Relaxed structures: ZrNb3O6

In ZrNb3O6, one Nb atom in 12 was replaced by Ti, V or Mo. All runs used one cell of 40 atoms, in which the atoms and the lattice relaxed.

Ti substituting for Nb in ZrNb3O6 (R-3), 1 in 12, spin-polarized, relaxed in HSE06:
40
Lattice="-8.1634 -0.0012 -0.0177 -4.0806 7.0453 -0.0182 4.0608 2.3621 -9.6026" pbc="T T T"
O -0.672 6.142 -9.564
O -0.942 3.425 -9.534
O 1.558 4.562 -9.538
Nb -5.034 5.735 -8.346
Nb -2.479 6.907 -8.341
Nb -4.776 8.526 -8.342
Zr -0.016 4.719 -8.036
O -4.38 4.149 -7.275
O -1.432 8.261 -7.259
O -6.476 8.753 -7.263
O 0.269 2.923 -7.163
O -1.715 5.357 -7.169
O -6.765 5.849 -7.18
Zr -4.104 2.365 -6.388
Nb -3.421 5.577 -6.097
Nb -5.714 7.205 -6.099
Nb -3.159 8.385 -6.096
O -5.655 2.518 -4.878
O -3.208 3.641 -4.881
O -7.531 7.988 -4.89
O -0.672 1.443 -4.711
O -5.018 5.749 -4.732
O -2.524 6.904 -4.722
Ti -4.792 3.89 -3.591
Nb -5.069 1.03 -3.518
Nb -2.465 2.216 -3.52
Zr -4.099 7.016 -3.212
O -1.376 3.545 -2.471
O -6.416 4.062 -2.473
O -8.466 6.48 -2.491
O -1.713 0.646 -2.364
O -3.831 5.232 -2.368
O -6.777 1.12 -2.335
Zr -8.122 4.695 -1.634
Nb -3.414 0.876 -1.301
Nb -5.694 2.486 -1.325
Nb -3.11 3.671 -1.326
O -7.492 3.256 -0.11
O -9.722 4.835 -0.121
O -7.241 5.983 -0.109

Ti substituting for Nb in ZrNb3O6 (R-3), 1 in 12, spin-polarized, relaxed in PBEsol:
40
Lattice="-8.1308 0.0017 -0.0197 -4.0668 7.0277 -0.0184 4.0414 2.3531 -9.59" pbc="T T T"
O -0.966 3.413 -9.523
O 1.562 4.528 -9.525
O -0.662 6.148 -9.548
Nb -5.039 5.721 -8.342
Nb -2.463 6.869 -8.336
Nb -4.75 8.52 -8.337
Zr -0.021 4.7 -8.031
O -4.411 4.133 -7.271
O -1.402 8.201 -7.252
O -6.437 8.771 -7.256
O -1.731 5.299 -7.156
O -6.77 5.87 -7.169
O 0.311 2.918 -7.148
Zr -4.092 2.362 -6.376
Nb -3.423 5.541 -6.079
Nb -5.709 7.203 -6.082
Nb -3.127 8.364 -6.08
O -5.647 2.534 -4.879
O -3.175 3.633 -4.872
O -7.516 7.938 -4.893
O -0.661 1.459 -4.708
O -5.032 5.736 -4.729
O -2.503 6.862 -4.722
Ti -4.766 3.893 -3.594
Nb -5.06 1.025 -3.53
Nb -2.454 2.192 -3.524
Zr -4.083 6.999 -3.215
O -1.356 3.508 -2.468
O -6.375 4.089 -2.474
O -8.473 6.459 -2.491
O -1.722 0.61 -2.359
O -3.775 5.226 -2.366
O -6.771 1.161 -2.343
Zr -8.094 4.685 -1.625
Nb -3.41 0.859 -1.293
Nb -5.676 2.506 -1.321
Nb -3.089 3.665 -1.312
O -7.474 3.229 -0.108
O -9.697 4.849 -0.119
O -7.186 5.969 -0.106

Ti substituting for Nb in ZrNb3O6 (R-3), 1 in 12, spin-polarized, relaxed in r2SCAN:
40
Lattice="-8.1869 0.0002 -0.0193 -4.0936 7.0703 -0.0188 4.0703 2.3691 -9.638" pbc="T T T"
O -0.955 3.437 -9.568
O 1.564 4.57 -9.571
O -0.671 6.172 -9.596
Nb -5.057 5.755 -8.381
Nb -2.485 6.926 -8.375
Nb -4.79 8.561 -8.377
Zr -0.019 4.733 -8.06
O -4.412 4.16 -7.306
O -1.426 8.276 -7.288
O -6.493 8.8 -7.292
O 0.286 2.936 -7.186
O -1.728 5.358 -7.194
O -6.799 5.883 -7.205
Zr -4.119 2.375 -6.418
Nb -3.436 5.59 -6.116
Nb -5.738 7.234 -6.118
Nb -3.164 8.415 -6.115
O -5.675 2.537 -4.9
O -3.213 3.653 -4.899
O -7.56 8.006 -4.915
O -0.672 1.455 -4.727
O -5.046 5.769 -4.748
O -2.529 6.919 -4.739
Ti -4.808 3.909 -3.612
Nb -5.085 1.03 -3.539
Nb -2.474 2.219 -3.537
Zr -4.111 7.041 -3.22
O -1.373 3.548 -2.481
O -6.427 4.093 -2.486
O -8.507 6.498 -2.503
O -1.722 0.634 -2.37
O -3.828 5.254 -2.377
O -6.806 1.142 -2.349
Zr -8.146 4.711 -1.645
Nb -3.425 0.875 -1.303
Nb -5.71 2.504 -1.329
Nb -3.118 3.687 -1.325
O -7.518 3.261 -0.113
O -9.755 4.862 -0.124
O -7.252 6.004 -0.112

V substituting for Nb in ZrNb3O6 (R-3), 1 in 12, relaxed in HSE06:
40
Lattice="-8.1246 0.0189 -0.0164 -4.0786 7.0426 -0.018 4.0374 2.3485 -9.6225" pbc="T T T"
O -0.953 3.425 -9.558
O 1.537 4.554 -9.56
O -0.683 6.146 -9.573
Nb -5.029 5.74 -8.368
Nb -2.482 6.912 -8.35
Nb -4.78 8.526 -8.364
Zr -0.039 4.703 -8.048
O -4.376 4.153 -7.293
O -1.44 8.264 -7.264
O -6.471 8.772 -7.272
O 0.265 2.922 -7.175
O -1.724 5.356 -7.182
O -6.755 5.86 -7.204
Zr -4.09 2.392 -6.383
Nb -3.434 5.586 -6.103
Nb -5.708 7.205 -6.117
Nb -3.169 8.383 -6.106
O -5.624 2.534 -4.851
O -7.504 7.968 -4.908
O -3.215 3.654 -4.84
O -5.008 5.766 -4.757
O -0.679 1.446 -4.721
O -2.522 6.907 -4.741
Nb -5.019 1.054 -3.536
Nb -2.468 2.214 -3.54
V -4.72 3.756 -3.501
Zr -4.108 6.996 -3.244
O -1.403 3.562 -2.473
O -6.372 4.051 -2.505
O -8.43 6.49 -2.493
O -1.699 0.655 -2.363
O -6.735 1.145 -2.369
O -3.829 5.184 -2.427
Zr -8.079 4.701 -1.646
Nb -3.397 0.885 -1.299
Nb -5.676 2.522 -1.324
Nb -3.133 3.68 -1.321
O -7.461 3.276 -0.116
O -9.692 4.857 -0.127
O -7.215 5.995 -0.115

V substituting for Nb in ZrNb3O6 (R-3), 1 in 12, relaxed in PBEsol:
40
Lattice="-8.1035 0.0217 -0.0168 -4.0704 7.0205 -0.0182 4.0256 2.3393 -9.6098" pbc="T T T"
O -0.674 6.148 -9.561
O -0.976 3.412 -9.546
O 1.543 4.52 -9.547
Nb -5.039 5.723 -8.364
Nb -4.758 8.516 -8.358
Nb -2.467 6.872 -8.344
Zr -0.042 4.686 -8.046
O -4.409 4.135 -7.29
O -1.412 8.203 -7.255
O -6.438 8.783 -7.263
O 0.307 2.918 -7.161
O -1.74 5.298 -7.169
O -6.765 5.877 -7.192
Zr -4.078 2.386 -6.369
Nb -3.437 5.551 -6.089
Nb -5.704 7.197 -6.103
Nb -3.142 8.357 -6.091
O -7.498 7.924 -4.903
O -5.62 2.555 -4.843
O -3.195 3.652 -4.827
O -5.02 5.737 -4.75
O -0.664 1.46 -4.715
O -2.506 6.864 -4.738
Nb -5.022 1.05 -3.539
Nb -2.456 2.193 -3.541
V -4.707 3.763 -3.507
Zr -4.1 6.978 -3.247
O -1.379 3.523 -2.47
O -6.338 4.076 -2.516
O -8.45 6.465 -2.491
O -1.71 0.619 -2.356
O -6.742 1.173 -2.366
O -3.792 5.171 -2.429
Zr -8.053 4.687 -1.637
Nb -3.398 0.867 -1.291
Nb -5.672 2.53 -1.317
Nb -3.11 3.67 -1.313
O -7.455 3.246 -0.114
O -9.675 4.867 -0.126
O -7.171 5.976 -0.111

V substituting for Nb in ZrNb3O6 (R-3), 1 in 12, relaxed in r2SCAN:
40
Lattice="-8.1535 0.0219 -0.0178 -4.0956 7.0656 -0.0176 4.0493 2.3526 -9.6548" pbc="T T T"
O -0.968 3.434 -9.588
O 1.543 4.559 -9.589
O -0.685 6.172 -9.603
Nb -5.057 5.757 -8.4
Nb -2.491 6.928 -8.381
Nb -4.798 8.557 -8.395
Zr -0.044 4.716 -8.071
O -4.41 4.162 -7.322
O -1.437 8.276 -7.289
O -6.491 8.815 -7.298
O 0.281 2.933 -7.196
O -1.74 5.355 -7.204
O -6.794 5.891 -7.226
Zr -4.105 2.399 -6.411
Nb -3.452 5.597 -6.12
Nb -5.735 7.23 -6.134
Nb -3.178 8.41 -6.122
O -5.647 2.557 -4.87
O -3.224 3.669 -4.857
O -7.539 7.988 -4.928
O -5.038 5.777 -4.769
O -2.531 6.92 -4.755
O -0.677 1.455 -4.734
Nb -5.042 1.057 -3.552
Nb -2.476 2.217 -3.555
V -4.739 3.777 -3.522
Zr -4.126 7.021 -3.249
O -1.398 3.563 -2.484
O -6.388 4.083 -2.523
O -8.48 6.508 -2.503
O -1.711 0.641 -2.368
O -6.772 1.163 -2.378
O -3.832 5.203 -2.439
Zr -8.106 4.717 -1.658
Nb -3.412 0.884 -1.301
Nb -5.7 2.536 -1.327
Nb -3.14 3.694 -1.322
O -7.494 3.282 -0.12
O -9.73 4.884 -0.13
O -7.232 6.015 -0.117

Mo substituting for Nb in ZrNb3O6 (R-3), 1 in 12, spin-polarized, relaxed in HSE06:
40
Lattice="-8.1388 0.0072 -0.0011 -4.0757 7.0547 0.0056 4.066 2.3383 -9.6542" pbc="T T T"
O -0.93 3.415 -9.583
O 1.562 4.544 -9.58
O -0.66 6.133 -9.581
Nb -5.01 5.723 -8.361
Nb -2.465 6.903 -8.358
Nb -4.766 8.514 -8.358
Zr -0.011 4.691 -8.063
O -4.35 4.139 -7.292
O -1.426 8.262 -7.282
O -6.463 8.734 -7.277
O 0.268 2.9 -7.197
O -1.695 5.352 -7.193
O -6.736 5.828 -7.192
Zr -4.077 2.357 -6.413
Nb -3.396 5.573 -6.109
Nb -5.692 7.187 -6.11
Nb -3.15 8.371 -6.109
O -5.636 2.487 -4.914
O -3.131 3.626 -4.918
O -7.494 7.969 -4.892
O -0.673 1.422 -4.744
O -4.979 5.742 -4.737
O -2.504 6.905 -4.734
Nb -5.014 1.042 -3.536
Nb -2.456 2.207 -3.542
Mo -4.725 3.795 -3.529
Zr -4.082 7.024 -3.217
O -1.412 3.568 -2.466
O -8.441 6.505 -2.46
O -1.698 0.656 -2.373
O -6.74 1.165 -2.377
O -6.426 4.084 -2.431
O -3.795 5.267 -2.327
Zr -8.119 4.711 -1.602
Nb -3.4 0.888 -1.297
Nb -5.681 2.517 -1.304
Nb -3.13 3.679 -1.298
O -7.477 3.273 -0.08
O -9.718 4.844 -0.082
O -7.241 6.005 -0.076

Mo substituting for Nb in ZrNb3O6 (R-3), 1 in 12, spin-polarized, relaxed in PBEsol:
40
Lattice="-8.1187 0.0093 -0.0042 -4.0674 7.0373 0.0005 4.0517 2.336 -9.6362" pbc="T T T"
O -0.958 3.409 -9.561
O 1.566 4.52 -9.559
O -0.654 6.144 -9.568
Nb -5.019 5.715 -8.359
Nb -2.454 6.877 -8.355
Nb -4.75 8.513 -8.356
Zr -0.016 4.683 -8.056
O -4.379 4.13 -7.288
O -1.404 8.219 -7.275
O -6.436 8.755 -7.271
O 0.302 2.904 -7.178
O -1.711 5.31 -7.179
O -6.747 5.851 -7.181
Zr -4.07 2.358 -6.402
Nb -3.402 5.553 -6.095
Nb -5.691 7.188 -6.098
Nb -3.131 8.357 -6.095
O -5.635 2.515 -4.899
O -3.124 3.631 -4.895
O -7.491 7.935 -4.894
O -0.666 1.442 -4.733
O -4.99 5.728 -4.734
O -2.486 6.878 -4.733
Nb -5.016 1.04 -3.536
Nb -2.446 2.187 -3.539
Mo -4.703 3.779 -3.513
Zr -4.077 7.013 -3.226
O -1.388 3.532 -2.466
O -6.39 4.1 -2.452
O -8.457 6.481 -2.469
O -1.708 0.619 -2.366
O -6.747 1.187 -2.371
O -3.763 5.243 -2.353
Zr -8.095 4.702 -1.603
Nb -3.401 0.873 -1.291
Nb -5.673 2.521 -1.298
Nb -3.108 3.665 -1.293
O -7.465 3.247 -0.086
O -9.703 4.853 -0.091
O -7.2 5.994 -0.081

Mo substituting for Nb in ZrNb3O6 (R-3), 1 in 12, spin-polarized, relaxed in r2SCAN:
40
Lattice="-8.1676 0.0085 -0.0022 -4.0911 7.0801 0.0046 4.0787 2.3465 -9.6868" pbc="T T T"
O -0.945 3.428 -9.612
O 1.569 4.553 -9.609
O -0.66 6.163 -9.613
Nb -5.035 5.744 -8.394
Nb -2.473 6.925 -8.392
Nb -4.783 8.55 -8.392
Zr -0.014 4.708 -8.085
O -4.382 4.151 -7.321
O -1.422 8.282 -7.309
O -6.483 8.782 -7.305
O 0.283 2.915 -7.218
O -1.708 5.357 -7.215
O -6.773 5.862 -7.215
Zr -4.092 2.366 -6.444
Nb -3.412 5.591 -6.127
Nb -5.717 7.217 -6.128
Nb -3.159 8.403 -6.127
O -5.659 2.508 -4.932
O -3.142 3.64 -4.934
O -7.528 7.992 -4.913
O -0.673 1.435 -4.756
O -5.005 5.763 -4.751
O -2.509 6.925 -4.749
Nb -5.036 1.046 -3.552
Nb -2.462 2.21 -3.556
Mo -4.738 3.805 -3.536
Zr -4.098 7.052 -3.225
O -1.407 3.57 -2.477
O -8.488 6.524 -2.474
O -1.709 0.642 -2.379
O -6.776 1.182 -2.384
O -6.442 4.113 -2.449
O -3.797 5.286 -2.341
Zr -8.146 4.73 -1.615
Nb -3.415 0.887 -1.299
Nb -5.704 2.529 -1.306
Nb -3.137 3.691 -1.3
O -7.507 3.279 -0.085
O -9.756 4.87 -0.088
O -7.259 6.028 -0.08
